Relaxed structures: Fm-3m Pt(100) on Pm-3m CsPbBr3(100)

9 cells of Pt(100) on 2 of CsPbBr3(100), with [01-1] along [011]; the film is strained by −0.4% and −0.4% in the plane and +0.7% along its normal. The learned potential PET-MAD placed the film on the substrate, for up to three pairs of terminations. DFT then relaxed up to 6 Å on each side of the interface, with the rest of the substrate held and the rest of the film rigid, and the same atoms of each slab alone.

The interface (Br24Cs8Pb8Pt54), relaxed in r2SCAN+rVV10:
94
Lattice="5.8804 5.8804 0 -5.8804 5.8804 0 0 0 46.08" pbc="T T F"
Br 2.912 2.928 6.584
Br 2.912 8.808 6.584
Cs -0.006 5.877 7.235
Cs 5.874 5.877 7.235
Pb 2.93 2.939 9.48
Pb 2.93 8.819 9.48
Br -0.009 2.929 9.678
Br -2.959 5.877 9.674
Br 2.921 5.877 9.674
Br -0.009 8.809 9.678
Cs 0 0 12.553
Br -2.94 2.94 12.553
Br 2.94 2.94 12.553
Cs 0 5.88 12.553
Pb -2.94 2.94 15.494
Br 0 2.94 15.494
Pb 2.94 2.94 15.494
Br -2.94 5.88 15.494
Br 2.94 5.88 15.494
Br 0 8.821 15.494
Cs 0 0 18.434
Br -2.94 2.94 18.434
Br 2.94 2.94 18.434
Cs 0 5.88 18.434
Pb -2.94 2.94 21.374
Br 0 2.94 21.374
Pb 2.94 2.94 21.374
Br -2.94 5.88 21.374
Br 2.94 5.88 21.374
Br 0 8.821 21.374
Cs 0.035 11.61 23.821
Cs -0.052 5.999 23.878
Br 2.39 8.842 24.303
Br -2.424 8.928 24.296
Br -0.058 2.798 25.784
Br -2.298 6.302 27.07
Br 1.571 6.263 27.164
Pb 2.396 3.228 27.288
Pb -2.53 3.251 27.363
Br -0.001 10.745 27.584
Pt -2.647 5.98 29.542
Pt 1.202 5.922 29.591
Pt 5.15 6.079 29.646
Pt 1.318 9.8 29.566
Pt 1.287 2.101 29.672
Pt -0.714 3.944 29.673
Pt 3.236 4.019 29.817
Pt -0.698 7.931 29.793
Pt 3.213 7.881 29.807
Pt -2.697 4.056 31.621
Pt -0.691 5.94 31.644
Pt -4.58 5.966 31.605
Pt -0.669 2.003 31.679
Pt 1.247 4.031 31.694
Pt 3.22 5.954 31.722
Pt -2.657 7.895 31.697
Pt 1.255 7.92 31.687
Pt -0.647 9.924 31.681
Pt 1.272 2.048 33.642
Pt -0.716 3.993 33.611
Pt -2.644 5.963 33.645
Pt -0.691 7.922 33.645
Pt 3.223 7.937 33.631
Pt 1.276 9.895 33.648
Pt 3.235 3.998 33.659
Pt 1.259 5.966 33.661
Pt 5.207 5.966 33.65
Pt -0.692 2.045 35.595
Pt -2.652 4.005 35.595
Pt 1.268 4.005 35.595
Pt -4.612 5.965 35.595
Pt -0.692 5.965 35.595
Pt 3.229 5.965 35.595
Pt -2.652 7.925 35.595
Pt 1.268 7.925 35.595
Pt -0.692 9.885 35.595
Pt 1.268 2.044 37.568
Pt -0.692 4.004 37.568
Pt 3.229 4.004 37.568
Pt -2.652 5.964 37.568
Pt 1.269 5.964 37.568
Pt 5.189 5.964 37.568
Pt -0.692 7.924 37.568
Pt 3.229 7.924 37.568
Pt 1.268 9.884 37.568
Pt -0.692 2.044 39.492
Pt -2.652 4.004 39.492
Pt 1.268 4.004 39.492
Pt -4.612 5.965 39.492
Pt -0.692 5.965 39.492
Pt 3.228 5.965 39.492
Pt -2.652 7.925 39.492
Pt 1.268 7.925 39.492
Pt -0.692 9.885 39.492

The strained slab of Fm-3m Pt(100) alone (Pt54), relaxed in r2SCAN+rVV10:
54
Lattice="5.8804 5.8804 0 -5.8804 5.8804 0 0 0 23.04" pbc="T T F"
Pt 1.268 2.057 6.644
Pt -0.692 4.017 6.644
Pt 3.228 4.018 6.644
Pt -2.653 5.977 6.644
Pt 1.268 5.978 6.644
Pt 5.189 5.978 6.644
Pt -0.692 7.938 6.644
Pt 3.228 7.938 6.644
Pt 1.268 9.898 6.644
Pt -0.691 2.058 8.583
Pt -2.652 4.017 8.583
Pt 1.268 4.018 8.582
Pt -4.612 5.978 8.583
Pt -0.692 5.978 8.582
Pt 3.229 5.978 8.582
Pt -2.652 7.938 8.582
Pt 1.268 7.938 8.583
Pt -0.692 9.898 8.583
Pt 1.268 2.058 10.544
Pt -0.692 4.018 10.544
Pt 3.229 4.018 10.544
Pt -2.652 5.978 10.544
Pt 1.268 5.978 10.544
Pt 5.189 5.978 10.544
Pt -0.692 7.938 10.544
Pt 3.228 7.938 10.544
Pt 1.268 9.898 10.544
Pt -0.692 2.058 12.503
Pt -2.652 4.018 12.503
Pt 1.269 4.018 12.503
Pt -4.612 5.978 12.503
Pt -0.691 5.978 12.503
Pt 3.229 5.978 12.503
Pt -2.652 7.938 12.503
Pt 1.269 7.938 12.503
Pt -0.692 9.898 12.503
Pt 1.269 2.057 14.476
Pt -0.691 4.017 14.476
Pt 3.229 4.017 14.476
Pt -2.652 5.977 14.476
Pt 1.269 5.977 14.476
Pt 5.189 5.977 14.476
Pt -0.691 7.937 14.476
Pt 3.229 7.937 14.476
Pt 1.269 9.897 14.476
Pt -0.692 2.057 16.399
Pt -2.652 4.017 16.399
Pt 1.268 4.017 16.399
Pt -4.612 5.978 16.399
Pt -0.692 5.978 16.399
Pt 3.228 5.978 16.399
Pt -2.652 7.938 16.399
Pt 1.268 7.938 16.399
Pt -0.692 9.898 16.399

The interface (Br24Cs8Pb8Pt54), relaxed in r2SCAN+rVV10:
94
Lattice="5.8804 5.8804 0 -5.8804 5.8804 0 0 0 46.08" pbc="T T F"
Pb 2.93 2.936 6.704
Pb 2.93 8.816 6.704
Br -0.008 2.933 7.07
Br -2.949 5.874 7.07
Br 2.932 5.874 7.07
Br -0.008 8.814 7.07
Br 2.932 2.935 9.533
Br 2.932 8.816 9.533
Cs -0.001 5.877 9.552
Cs -0.001 11.757 9.552
Pb -2.94 2.94 12.529
Br 0 2.94 12.529
Pb 2.94 2.94 12.529
Br -2.94 5.88 12.529
Br 2.94 5.88 12.529
Br 0 8.821 12.529
Cs 0 0 15.469
Br -2.94 2.94 15.469
Br 2.94 2.94 15.469
Cs 0 5.88 15.469
Pb -2.94 2.94 18.41
Br 0 2.94 18.41
Pb 2.94 2.94 18.41
Br -2.94 5.88 18.41
Br 2.94 5.88 18.41
Br 0 8.821 18.41
Cs 0 0 21.35
Br -2.94 2.94 21.35
Br 2.94 2.94 21.35
Cs 0 5.88 21.35
Br 0.001 2.954 24.035
Br -2.945 5.893 24.028
Br 2.935 5.893 24.015
Br 0.001 8.819 24.022
Pb -2.933 2.96 24.289
Pb 2.938 2.955 24.289
Cs -0.024 11.733 26.431
Cs 0.022 5.933 26.537
Br -2.805 3.19 27.299
Br 2.993 3.156 27.281
Pt -1.771 2.188 29.534
Pt 2.028 2.185 29.53
Pt -3.847 4.265 29.543
Pt 0.13 4.231 29.643
Pt 4.098 4.256 29.562
Pt -1.807 6.169 29.636
Pt 2.066 6.167 29.628
Pt 0.127 8.107 29.622
Pt 0.124 0.28 29.66
Pt 2.101 8.142 31.548
Pt 0.13 2.254 31.556
Pt -1.844 4.197 31.555
Pt 2.1 4.197 31.557
Pt -3.785 6.173 31.558
Pt 0.132 6.175 31.592
Pt 4.041 6.175 31.564
Pt -1.843 8.14 31.555
Pt 0.132 10.081 31.565
Pt 0.13 0.291 33.531
Pt 2.087 2.248 33.518
Pt -1.827 2.25 33.518
Pt -3.791 4.214 33.516
Pt 0.13 4.211 33.531
Pt 4.052 4.214 33.516
Pt -1.831 6.172 33.532
Pt 2.091 6.173 33.533
Pt 0.131 8.133 33.533
Pt 0.13 2.252 35.478
Pt -1.83 4.212 35.478
Pt 2.09 4.212 35.478
Pt -3.79 6.172 35.478
Pt 0.13 6.172 35.478
Pt 4.051 6.172 35.478
Pt -1.83 8.132 35.478
Pt 2.091 8.132 35.478
Pt 0.13 10.092 35.478
Pt 0.13 0.291 37.45
Pt -1.83 2.251 37.45
Pt 2.091 2.251 37.45
Pt -3.79 4.211 37.45
Pt 0.13 4.211 37.45
Pt 4.051 4.211 37.45
Pt -1.83 6.171 37.45
Pt 2.091 6.171 37.45
Pt 0.13 8.132 37.45
Pt 0.13 2.251 39.374
Pt -1.83 4.212 39.374
Pt 2.09 4.212 39.374
Pt -3.79 6.172 39.374
Pt 0.13 6.172 39.374
Pt 4.05 6.172 39.374
Pt -1.83 8.132 39.374
Pt 2.09 8.132 39.374
Pt 0.13 10.092 39.374
